Relaxed crystal structures

CaHfGe2 (R-3m), relaxed in r2SCAN:
{"group": "R-3m", "cell": {"a": 4.186, "c": 18.63}, "sites": [["Ca", "3a", 0, 0, 0], ["Hf", "3b", 0, 0, 0.5], ["Ge", "6c", 0, 0, 0.2335]]}

CaHfGe2 (Pmmn), relaxed in r2SCAN:
{"group": "Pmmn", "origin": 2, "cell": {"a": 4.063, "b": 3.87, "c": 10.581}, "sites": [["Hf", "2a", 0.25, 0.25, 0.1051], ["Ge", "2a", 0.25, 0.25, 0.853], ["Ge", "2b", 0.25, 0.75, 0.6891], ["Ca", "2b", 0.25, 0.75, 0.3841]]}

CaHfGe2 (P21/m), relaxed in r2SCAN:
{"group": "P2_1/m", "cell": {"a": 5.487, "b": 3.865, "c": 8.276, "beta": 108.22}, "sites": [["Hf", "2e", 0.207, 0.25, 0.9375], ["Ge", "2e", 0.6163, 0.25, 0.8153], ["Ge", "2e", 0.11, 0.25, 0.2707], ["Ca", "2e", 0.7098, 0.25, 0.4319]]}

CaHfGe2 (P21/m), relaxed in r2SCAN:
{"group": "P2_1/m", "cell": {"a": 5.5, "b": 3.956, "c": 77.325, "beta": 89.68}, "sites": [["Ge", "2e", 0.8429, 0.25, 0.0043], ["Hf", "2e", 0.3652, 0.25, 0.0155], ["Hf", "2e", 0.8643, 0.75, 0.0288], ["Ge", "2e", 0.3402, 0.75, 0.04], ["Ge", "2e", 0.6533, 0.25, 0.0486], ["Hf", "2e", 0.1292, 0.25, 0.0598], ["Hf", "2e", 0.6282, 0.75, 0.0731], ["Ge", "2e", 0.1505, 0.75, 0.0843], ["Ge", "2e", 0.8359, 0.25, 0.0929], ["Hf", "2e", 0.3584, 0.25, 0.1041], ["Hf", "2e", 0.8575, 0.75, 0.1174], ["Ge", "2e", 0.3341, 0.75, 0.1286], ["Ge", "2e", 0.6463, 0.25, 0.1372], ["Hf", "2e", 0.123, 0.25, 0.1484], ["Hf", "2e", 0.6207, 0.75, 0.1617], ["Ge", "2e", 0.144, 0.75, 0.1729], ["Ge", "2e", 0.8323, 0.25, 0.1816], ["Hf", "2e", 0.3551, 0.25, 0.1928], ["Hf", "2e", 0.8452, 0.75, 0.2056], ["Ge", "2e", 0.3138, 0.75, 0.2184], ["Ge", "2e", 0.6213, 0.25, 0.2267], ["Ca", "2e", 0.097, 0.25, 0.2424], ["Ca", "2e", 0.5716, 0.75, 0.2563], ["Ge", "2e", 0.055, 0.75, 0.274], ["Ge", "2e", 0.3243, 0.25, 0.2814], ["Ca", "2e", 0.8065, 0.25, 0.2984], ["Ca", "2e", 0.2728, 0.75, 0.3123], ["Ge", "2e", 0.7545, 0.75, 0.3296], ["Ge", "2e", 0.0254, 0.25, 0.337], ["Ca", "2e", 0.5077, 0.25, 0.3541], ["Ca", "2e", 0.9756, 0.75, 0.368], ["Ge", "2e", 0.4577, 0.75, 0.3851], ["Ge", "2e", 0.7289, 0.25, 0.3925], ["Ca", "2e", 0.211, 0.25, 0.4097], ["Ca", "2e", 0.6789, 0.75, 0.4236], ["Ge", "2e", 0.1609, 0.75, 0.4407], ["Ge", "2e", 0.4324, 0.25, 0.4481], ["Ca", "2e", 0.9143, 0.25, 0.4653], ["Ca", "2e", 0.3823, 0.75, 0.4792], ["Ge", "2e", 0.8641, 0.75, 0.4963]]}

CaHfGe2 (P21/m), relaxed in r2SCAN:
{"group": "P2_1/m", "cell": {"a": 8.699, "b": 3.932, "c": 50.445, "beta": 92.56}, "sites": [["Ge", "2e", 0.0319, 0.75, 0.0173], ["Ge", "2e", 0.5911, 0.25, 0.0091], ["Hf", "2e", 0.2511, 0.25, 0.0158], ["Hf", "2e", 0.8576, 0.25, 0.0385], ["Hf", "2e", 0.5353, 0.75, 0.0454], ["Hf", "2e", 0.141, 0.75, 0.0683], ["Ge", "2e", 0.361, 0.25, 0.0667], ["Ge", "2e", 0.8009, 0.75, 0.075], ["Ge", "2e", 0.4266, 0.75, 0.1004], ["Ge", "2e", 0.9859, 0.25, 0.0939], ["Hf", "2e", 0.6463, 0.25, 0.101], ["Hf", "2e", 0.257, 0.25, 0.1226], ["Hf", "2e", 0.9144, 0.75, 0.1296], ["Hf", "2e", 0.5298, 0.75, 0.1514], ["Ge", "2e", 0.7542, 0.25, 0.1551], ["Ge", "2e", 0.193, 0.75, 0.1574], ["Ge", "2e", 0.3881, 0.25, 0.1813], ["Hf", "2e", 0.0417, 0.25, 0.1799], ["Ge", "2e", 0.9271, 0.75, 0.2122], ["Ge", "2e", 0.0804, 0.25, 0.2363], ["Hf", "2e", 0.284, 0.75, 0.2149], ["Ca", "2e", 0.6677, 0.25, 0.2182], ["Ge", "2e", 0.64, 0.25, 0.2842], ["Ge", "2e", 0.5104, 0.75, 0.2577], ["Ca", "2e", 0.8955, 0.75, 0.2708], ["Ca", "2e", 0.284, 0.25, 0.2815], ["Ge", "2e", 0.2542, 0.25, 0.3446], ["Ge", "2e", 0.1301, 0.75, 0.3196], ["Ca", "2e", 0.503, 0.75, 0.3248], ["Ca", "2e", 0.8791, 0.25, 0.3358], ["Ge", "2e", 0.8536, 0.25, 0.3998], ["Ge", "2e", 0.7291, 0.75, 0.3743], ["Ca", "2e", 0.102, 0.75, 0.3826], ["Ca", "2e", 0.4838, 0.25, 0.3926], ["Ge", "2e", 0.4587, 0.25, 0.4565], ["Ge", "2e", 0.3348, 0.75, 0.4311], ["Ca", "2e", 0.7062, 0.75, 0.4385], ["Ca", "2e", 0.0866, 0.25, 0.4488], ["Ge", "2e", 0.9382, 0.75, 0.4872], ["Ca", "2e", 0.3093, 0.75, 0.495]]}

HfGe (Cmcm), no spin, relaxed in r2SCAN:
{"group": "Cmcm", "cell": {"a": 3.747, "b": 10.025, "c": 3.858}, "sites": [["Hf", "4c", 0, 0.1428, 0.25], ["Ge", "4c", 0, 0.4108, 0.25]]}

CaHfGe2 (P21/m), relaxed in r2SCAN:
{"group": "P2_1/m", "cell": {"a": 7.586, "b": 3.835, "c": 5.683, "beta": 88.31}, "sites": [["Hf", "2e", 0.1735, 0.25, 0.1019], ["Ca", "2e", 0.6807, 0.25, 0.3755], ["Ge", "2e", 0.0321, 0.25, 0.6578], ["Ge", "2e", 0.5553, 0.25, 0.8614]]}

CaHfGe2 (Pnma), relaxed in r2SCAN:
{"group": "Pnma", "cell": {"a": 6.902, "b": 14.372, "c": 7.549}, "sites": [["Ca", "8d", 0.0112, 0.1075, 0.1824], ["Hf", "8d", 0.3337, 0.8765, 0.1811], ["Ge", "4c", 0.199, 0.25, 0.4145], ["Ge", "4c", 0.9654, 0.25, 0.8644], ["Ge", "8d", 0.1662, 0.969, 0.4527]]}

CaHfGe2 (P21/m), relaxed in r2SCAN:
{"group": "P2_1/m", "cell": {"a": 5.514, "b": 3.934, "c": 46.548, "beta": 91.61}, "sites": [["Ca", "2e", 0.0224, 0.25, 0.2205], ["Ca", "2e", 0.0742, 0.25, 0.9422], ["Ca", "2e", 0.3895, 0.25, 0.0346], ["Ca", "2e", 0.4481, 0.25, 0.7566], ["Ca", "2e", 0.705, 0.25, 0.1271], ["Ca", "2e", 0.7572, 0.25, 0.8496], ["Hf", "2e", 0.1588, 0.25, 0.674], ["Hf", "2e", 0.3143, 0.25, 0.3051], ["Hf", "2e", 0.5882, 0.25, 0.3785], ["Hf", "2e", 0.6393, 0.25, 0.5259], ["Hf", "2e", 0.8559, 0.25, 0.4522], ["Hf", "2e", 0.8965, 0.25, 0.5997], ["Ge", "2e", 0.052, 0.25, 0.3591], ["Ge", "2e", 0.1578, 0.25, 0.5071], ["Ge", "2e", 0.1809, 0.25, 0.0985], ["Ge", "2e", 0.234, 0.25, 0.8215], ["Ge", "2e", 0.3251, 0.25, 0.4332], ["Ge", "2e", 0.3613, 0.25, 0.5807], ["Ge", "2e", 0.4995, 0.25, 0.1908], ["Ge", "2e", 0.5509, 0.25, 0.9138], ["Ge", "2e", 0.6242, 0.25, 0.655], ["Ge", "2e", 0.7747, 0.25, 0.2833], ["Ge", "2e", 0.8657, 0.25, 0.0062], ["Ge", "2e", 0.9171, 0.25, 0.7304]]}
